Relaxed structures: amorphous Ta52W48

A learned potential made each cell by melting and quenching, and DFT then relaxed it at 0 K.

A cell of the glass, with its volume free (Ta52W48), relaxed in r2SCAN:
100
Lattice="12.0757 0 0 0 12.0757 0 0 0 12.0757" pbc="T T T"
Ta 8.468 0.285 0.104
W 4.182 6.02 0.367
Ta 0.021 0.489 0.465
Ta 9.372 3.2 0.697
Ta 6.261 7.753 0.698
W 9.032 6.481 0.834
W 2.91 11.401 0.791
W 2.43 2.089 1.082
W 6.921 4.912 1.102
W 11.697 5.65 1.069
Ta 5.678 10.778 1.121
Ta 8.306 9.485 1.18
W 0.989 9.911 1.46
W 4.695 3.483 1.599
Ta 11.03 8.388 1.601
W 6.836 1.853 1.928
Ta 3.552 8.542 1.865
W 10.428 11.043 1.993
Ta 12.069 2.971 2.244
W 2.23 5.363 2.239
W 9.792 1.475 2.685
W 9.681 4.773 2.828
Ta 4.401 0.726 2.929
Ta 4.893 6.041 2.921
W 7.771 11.571 2.969
Ta 1.129 0.226 3.054
W 7.712 6.785 3.13
Ta 6.18 8.912 3.21
W 1.333 7.567 3.266
W 2.51 2.946 3.558
W 7.279 4.105 3.585
W 10.461 7.128 3.676
W 2.883 10.413 3.876
Ta 8.897 9.394 4.042
W 11.986 9.66 4.02
W 0.191 4.906 4.058
Ta 7.501 1.428 4.675
Ta 4.88 3.4 4.688
Ta 10.357 11.935 4.702
W 4.138 8.311 4.754
Ta 5.721 11.007 4.895
Ta 0.327 1.986 5.037
Ta 9.778 3.098 5.008
Ta 2.912 5.865 5.178
Ta 6.045 6.286 5.363
Ta 3.038 0.754 5.483
Ta 9.157 6.046 5.641
W 12.062 6.919 5.776
W 0.768 11.318 5.895
Ta 1.847 8.735 6.222
Ta 10.461 9.091 6.211
W 2.435 3.399 6.302
Ta 7.06 3.897 6.285
W 8.404 11.245 6.284
W 5.508 1.212 6.447
W 6.721 8.785 6.406
Ta 11.881 4.25 6.66
Ta 4.025 10.266 6.996
Ta 10.557 1.486 7.279
Ta 4.344 7.384 7.332
W 7.922 1.568 7.504
Ta 4.519 4.573 7.594
W 1.156 1.593 7.762
Ta 9.263 4.093 7.782
Ta 1.651 6.157 7.8
W 11.083 11.045 7.932
Ta 7.402 6.433 8.024
Ta 6.414 11.083 8.053
Ta 10.523 6.505 8.282
Ta 1.834 11.192 8.416
Ta 3.961 1.346 8.544
Ta 0.028 8.673 8.545
Ta 8.762 9.148 8.516
W 6.805 3.635 8.988
W 11.534 3.557 9.066
W 2.69 8.692 9.119
W 2.123 3.706 9.161
W 5.758 8.605 9.23
W 8.914 11.847 9.236
W 6.521 1.026 9.832
W 11.505 0.554 9.931
Ta 3.427 6.131 9.886
W 9.25 2.27 10.041
Ta 4.175 11.04 10.14
W 0.387 5.758 10.256
Ta 9.302 5.082 10.543
Ta 2.121 1.228 10.634
Ta 4.423 3.468 10.631
Ta 6.31 5.881 10.561
W 8.286 7.757 10.675
W 7.072 10.28 10.791
Ta 1.191 10.331 10.903
Ta 10.926 7.841 10.99
W 10.151 10.426 11.232
W 4.158 8.606 11.323
W 6.964 2.943 11.545
Ta 11.869 3.137 11.517
W 2.094 4.405 11.89
Ta 4.884 1.068 12.019
Ta 1.589 7.398 12.068

A cell of the glass, with its volume free (Ta52W48), relaxed in r2SCAN:
100
Lattice="12.0774 0 0 0 12.0774 0 0 0 12.0774" pbc="T T T"
Ta 11.364 11.572 0.047
W 6.764 1.928 0.186
W 5.004 8.274 0.412
Ta 8.626 11.457 0.376
Ta 9.781 6.629 0.6
Ta 0.349 4.409 0.801
W 10.282 2.177 1.022
Ta 6.005 11.228 1.045
W 0.288 7.651 1.146
W 7.802 8.852 1.123
W 3.445 3.754 1.265
Ta 1.105 1.325 1.591
Ta 3.374 10.94 1.552
Ta 7.141 6.321 1.673
W 10.355 9.406 1.82
W 2.75 8.259 1.998
W 6.378 3.648 2.163
Ta 9.342 4.57 2.178
Ta 4.606 6.071 2.216
Ta 4.376 1.584 2.547
Ta 0.736 10.556 2.462
W 7.351 0.865 2.584
Ta 1.881 5.654 2.645
Ta 10.209 0.218 2.745
W 5.368 8.992 2.85
W 11.257 6.224 3.079
W 7.826 10.287 3.306
W 11.468 3.135 3.418
W 1.935 2.937 3.476
Ta 8.93 7.322 3.696
W 0.728 8.158 3.842
Ta 8.756 2.591 3.906
W 2.4 0.064 3.985
W 5.187 11.733 4.055
Ta 4.038 4.262 4.342
W 7.281 4.963 4.287
W 3.14 9.544 4.312
Ta 10.459 10.218 4.389
W 3.396 6.936 4.626
W 0.05 0.774 4.662
Ta 6.012 2.294 4.743
Ta 6.268 7.396 4.77
W 0.762 5.546 5.107
Ta 8.091 0.102 5.327
Ta 10.11 4.724 5.282
Ta 3.306 1.838 5.768
W 8.441 9.114 5.839
Ta 5.938 9.947 5.779
Ta 0.772 10.328 5.805
Ta 10.883 7.881 5.873
W 10.226 1.775 6.093
Ta 5.472 5.334 6.464
W 1.538 7.856 6.532
Ta 3.489 11.069 6.467
Ta 7.609 3.277 6.622
W 0.196 3.364 6.621
Ta 8.408 6.28 6.644
Ta 2.487 5.143 6.976
W 1.221 0.499 7.092
W 5.872 0.611 7.079
W 10.428 11.053 7.074
Ta 4.114 7.854 7.17
W 4.688 3.037 7.599
Ta 11.578 6.021 7.706
W 6.666 8.029 7.905
W 7.753 10.706 7.871
W 8.503 1.15 8.108
W 2.019 2.571 8.415
Ta 9.524 3.826 8.407
Ta 9.192 8.499 8.495
Ta 5.179 10.258 8.498
Ta 11.876 8.873 8.646
W 11.21 1.694 8.656
Ta 2.459 9.918 8.819
Ta 6.853 5.366 8.916
Ta 3.754 0.615 8.998
W 1.968 7.111 9.103
Ta 3.918 5.068 9.293
W 0.315 11.542 9.317
Ta 6.376 2.756 9.61
Ta 0.859 4.541 9.64
W 9.62 6.222 9.743
W 9.607 11.174 9.754
Ta 4.55 7.761 10.003
Ta 6.647 0.103 10.151
W 7.072 9.685 10.591
Ta 9.142 1.687 10.709
W 12.004 6.704 10.81
W 2.855 3.085 10.9
Ta 0.281 1.987 11.029
W 10.532 4.101 11.033
Ta 7.32 7.165 10.993
W 4.319 10.515 11.001
Ta 10.088 8.935 11.23
W 2.008 11.963 11.346
Ta 1.817 9.073 11.43
Ta 7.965 4.406 11.534
W 5.315 5.15 11.697
W 4.295 1.132 11.83
Ta 2.623 6.209 11.862

A cell of the glass, with its volume free (Ta52W48), relaxed in r2SCAN:
100
Lattice="12.0762 0 0 0 12.0762 0 0 0 12.0762" pbc="T T T"
Ta 7.153 2.569 0.096
W 4.902 3.728 0.149
Ta 0.495 4.077 0.109
Ta 2.045 1.645 0.339
Ta 9.825 3.311 0.534
Ta 6.825 8.116 0.597
Ta 8.555 10.198 0.869
Ta 3.245 11.075 1.041
W 10.402 6.022 1.052
Ta 4.704 1.24 1.2
W 11.277 8.675 1.22
W 1.355 6.689 1.436
W 0.489 11.551 1.549
Ta 10.052 0.307 1.644
Ta 3.95 8.208 1.604
W 5.919 10.419 1.778
W 7.399 0.717 1.937
W 7.258 4.892 1.989
W 0.026 2.203 2.211
Ta 2.8 3.609 2.315
W 4.703 5.728 2.364
W 8.922 7.914 2.384
Ta 11.931 4.763 2.932
Ta 1.513 9.081 2.912
Ta 8.951 2.779 3.001
Ta 5.874 2.758 3.117
Ta 2.279 0.727 3.34
W 10.842 10.078 3.396
W 11.564 7.366 3.634
Ta 8.369 10.995 3.619
W 9.474 5.675 3.682
W 3.709 10.215 3.712
Ta 2.277 6.24 3.879
W 6.409 9.137 3.982
Ta 11.1 0.82 4.205
Ta 6.93 6.519 4.221
Ta 5.564 12.028 4.169
W 1.412 3.418 4.669
Ta 4.527 4.519 4.739
W 0.836 10.831 4.803
W 7.431 4.021 5.028
W 4.542 7.479 4.967
W 9 8.618 4.984
Ta 8.167 1.291 5.235
Ta 10.417 3.506 5.227
W 3.661 2.082 5.354
W 2.26 8.684 5.842
Ta 0.194 5.837 5.909
W 10.173 11.172 6.049
W 0.905 1.3 6.146
W 3.028 11.649 6.053
Ta 11.548 8.645 6.207
W 4.878 9.989 6.219
Ta 9.198 6.134 6.276
Ta 7.461 10.759 6.285
W 2.994 5.781 6.509
Ta 5.794 0.997 6.793
Ta 6.91 8.14 6.828
Ta 5.997 5.664 7.047
Ta 10.419 1.539 7.246
W 7.93 3.3 7.414
Ta 1.842 3.503 7.397
W 4.718 3.337 7.587
Ta 0.478 11.194 7.63
Ta 10.772 4.176 7.877
Ta 4.305 7.988 7.949
Ta 9.497 9.17 7.965
W 1.546 7.433 8.079
W 3.151 1.012 8.183
W 8.048 0.412 8.283
W 11.059 6.877 8.515
Ta 5.518 10.845 8.687
Ta 8.481 5.857 8.881
Ta 2.805 10.094 8.898
Ta 3.886 5.514 9.172
Ta 0.343 2.147 9.322
W 10.469 11.898 9.273
Ta 1.097 5.051 9.446
W 0.109 9.206 9.415
W 5.975 1.575 9.583
W 6.266 4.22 9.676
W 6.391 7.405 9.674
Ta 8.975 2.783 9.755
Ta 7.843 9.91 10.034
Ta 3.231 2.911 10.081
W 10.579 4.945 10.501
W 3.816 0.17 10.601
W 2.819 7.575 10.582
Ta 1.183 11.712 10.562
Ta 4.758 9.328 10.999
Ta 9.4 7.804 11.07
Ta 0.152 7.1 11.159
W 8.748 0.467 11.26
Ta 10.81 10.404 11.362
Ta 7.922 5.358 11.529
W 11.355 1.314 11.569
W 6.282 11.58 11.561
W 5.226 6.307 11.836
W 2.834 5.222 11.971
W 1.612 9.337 12.02

A cell of the glass, with its volume free (Ta52W48), relaxed in r2SCAN:
100
Lattice="12.0525 0 0 0 12.0525 0 0 0 12.0525" pbc="T T T"
Ta 11.986 10.64 0.124
Ta 9.4 11.58 0.123
W 6.808 0.935 0.249
Ta 9.808 6.036 0.349
W 1.406 2.811 0.517
Ta 0.636 5.374 0.491
W 5.445 5.487 0.648
W 0.17 7.994 0.559
Ta 4.47 2.438 0.692
Ta 2.481 0.127 0.78
Ta 10.507 2.934 1.033
W 3.176 7.264 0.974
Ta 9.256 8.762 1.178
W 4.347 10.178 1.436
Ta 6.084 8.17 1.817
Ta 3.006 4.489 1.9
W 8.554 1.323 2.066
Ta 7.363 10.814 2.091
Ta 0.169 0.691 2.188
W 6.511 3.423 2.236
W 1.741 9.701 2.16
Ta 7.723 6.106 2.403
Ta 5.303 0.609 2.666
W 0.264 3.788 2.813
W 10.712 6.314 2.842
W 2.637 1.919 3.012
Ta 10.052 11.129 3.033
Ta 1.535 6.834 3.061
W 11.462 8.807 3.115
W 9.125 4.026 3.184
W 4.633 5.858 3.356
W 3.721 8.503 3.501
Ta 8.437 8.685 3.745
W 10.389 1.776 3.941
Ta 3.014 11.432 3.971
W 4.821 3.02 4.09
W 5.812 10.096 4.079
Ta 2.218 4.401 4.536
Ta 7.507 1.901 4.588
W 0.342 11.377 4.65
Ta 6.91 4.673 4.775
W 6.022 7.305 4.851
Ta 8.045 11.281 5.128
Ta 0.749 1.862 5.17
W 11.22 4.152 5.185
Ta 9.179 6.288 5.217
Ta 1.512 9.109 5.207
Ta 11.951 6.738 5.447
W 10.361 9.438 5.501
W 5.391 0.458 5.616
Ta 2.908 6.929 5.81
Ta 3.325 2.133 6.12
Ta 4.227 9.562 6.055
W 8.956 3.441 6.238
Ta 10.401 0.484 6.332
W 7.672 8.607 6.333
Ta 4.553 4.947 6.392
W 2.621 11.47 6.932
Ta 6.135 2.923 7.05
Ta 1.378 4.231 7.057
W 7.541 5.838 7.301
Ta 0.127 10.378 7.315
Ta 6.309 10.652 7.383
Ta 8.002 0.993 7.744
Ta 5.227 7.54 7.69
W 10.56 5.082 7.798
Ta 10.044 7.743 7.774
W 9.143 10.339 7.771
W 0.724 6.93 7.979
Ta 1.253 1.379 8.138
W 10.763 2.455 8.335
Ta 2.62 8.781 8.352
Ta 4.494 0.653 8.454
W 3.683 3.392 8.573
W 3.199 5.975 8.603
W 8.26 3.589 8.888
Ta 7.279 8.417 9.145
W 5.978 5.341 9.437
W 4.634 10.069 9.432
Ta 10.651 11.827 9.377
W 1.028 4.094 9.719
W 8.724 6.08 9.755
Ta 0.104 9.14 9.791
W 1.811 11.393 9.799
Ta 7.432 11.428 9.878
Ta 5.936 2.455 10.098
Ta 11.302 6.558 10.194
Ta 2.857 1.816 10.517
W 10.549 4.001 10.577
W 1.843 6.988 10.601
W 9.507 8.991 10.596
Ta 8.962 1.73 10.651
Ta 4.664 7.595 10.705
W 12.039 1.287 11.029
Ta 3.42 4.689 11.136
W 4.729 11.83 11.282
W 2.553 9.537 11.427
W 7.32 7.02 11.691
W 6.838 9.74 11.7
Ta 7.727 4.046 11.832

A cell of the glass, with its volume free (Ta52W48), relaxed in r2SCAN:
100
Lattice="12.061 0 0 0 12.061 0 0 0 12.061" pbc="T T T"
Ta 1.283 4.256 0.023
Ta 1.115 11.349 0.037
Ta 2.423 7.062 0.142
W 4.198 11.993 0.066
Ta 2.211 1.829 0.201
W 8.981 5.696 0.288
W 4.957 7.63 0.676
Ta 6.44 5.339 0.935
Ta 4.903 2.853 1.032
W 7.702 8.13 0.962
Ta 10.983 1.294 1.105
Ta 8.035 2.926 1.077
W 10.565 10.195 1.273
W 8.483 11.943 1.357
Ta 3.607 9.953 1.643
Ta 0.901 8.889 1.68
W 6.343 10.423 1.697
Ta 10.763 4.186 1.998
Ta 3.801 5.219 2.158
W 0.986 5.853 2.208
Ta 10.501 7.366 2.159
W 3.161 0.701 2.509
W 5.963 1.066 2.606
W 0.594 11.988 2.732
Ta 1.446 3.12 2.762
W 8.548 5.651 2.896
W 6.296 7.295 3.006
W 3.08 7.682 3.033
W 8.57 1.912 3.364
Ta 8.525 9.086 3.442
Ta 6.4 4.087 3.501
W 9.971 11.775 3.557
W 11.28 9.698 3.889
W 11.181 2.172 3.966
Ta 5.05 9.496 4.139
Ta 0.558 7.479 4.239
Ta 1.995 10.317 4.22
W 7.308 11.43 4.226
Ta 3.994 2.912 4.319
W 10.956 5.164 4.501
W 2.217 5.191 4.619
W 4.335 12.051 4.765
Ta 4.798 6.442 4.925
W 1.917 1.409 5.033
Ta 6.445 1.779 5.381
Ta 7.754 6.197 5.391
Ta 8.691 3.581 5.507
W 10.089 7.715 5.528
W 2.675 8.186 5.712
Ta 11.902 11.965 5.689
Ta 7.038 8.823 5.87
W 9.172 1.021 6.043
Ta 9.399 10.432 6.098
W 11.731 3.201 6.244
W 5.548 4.179 6.278
Ta 0.194 9.218 6.514
W 6.199 11.434 6.654
Ta 0.746 6.175 6.791
W 2.762 11.083 6.856
W 2.387 3.862 7.018
W 10.174 5.416 7.098
W 4.608 9.021 7.234
W 3.506 6.265 7.255
Ta 4.117 1.65 7.387
W 6.006 6.882 7.616
Ta 1.192 1.472 7.733
Ta 7.558 4.836 8.009
Ta 8.647 7.525 8.019
W 6.749 2.122 8.149
W 10.738 0.636 8.283
Ta 9.439 2.882 8.4
W 2.138 8.564 8.39
Ta 8.184 11.891 8.627
Ta 10.093 9.761 8.692
W 4.849 4.464 8.803
W 11.515 7.398 8.793
W 6.891 9.359 8.802
Ta 12.038 4.192 8.909
Ta 0.598 10.845 8.856
W 5.354 11.513 9.209
Ta 2.489 3.136 9.627
Ta 1.989 6.049 9.557
Ta 2.74 0.217 9.706
W 4.412 7.589 9.726
Ta 9.516 5.533 9.757
W 4.745 2.045 10.322
W 0.167 1.484 10.377
Ta 6.905 6.753 10.469
Ta 7.163 3.706 10.65
Ta 9.036 1.387 10.815
Ta 2.923 9.55 10.892
Ta 9.583 8.187 11.034
Ta 0.236 8.845 10.955
W 10.567 11.29 10.955
W 8.08 10.431 11.127
W 5.631 9.659 11.245
Ta 10.477 3.533 11.344
Ta 4.228 4.981 11.284
Ta 6.605 0.694 11.551
Ta 11.648 6.206 11.614
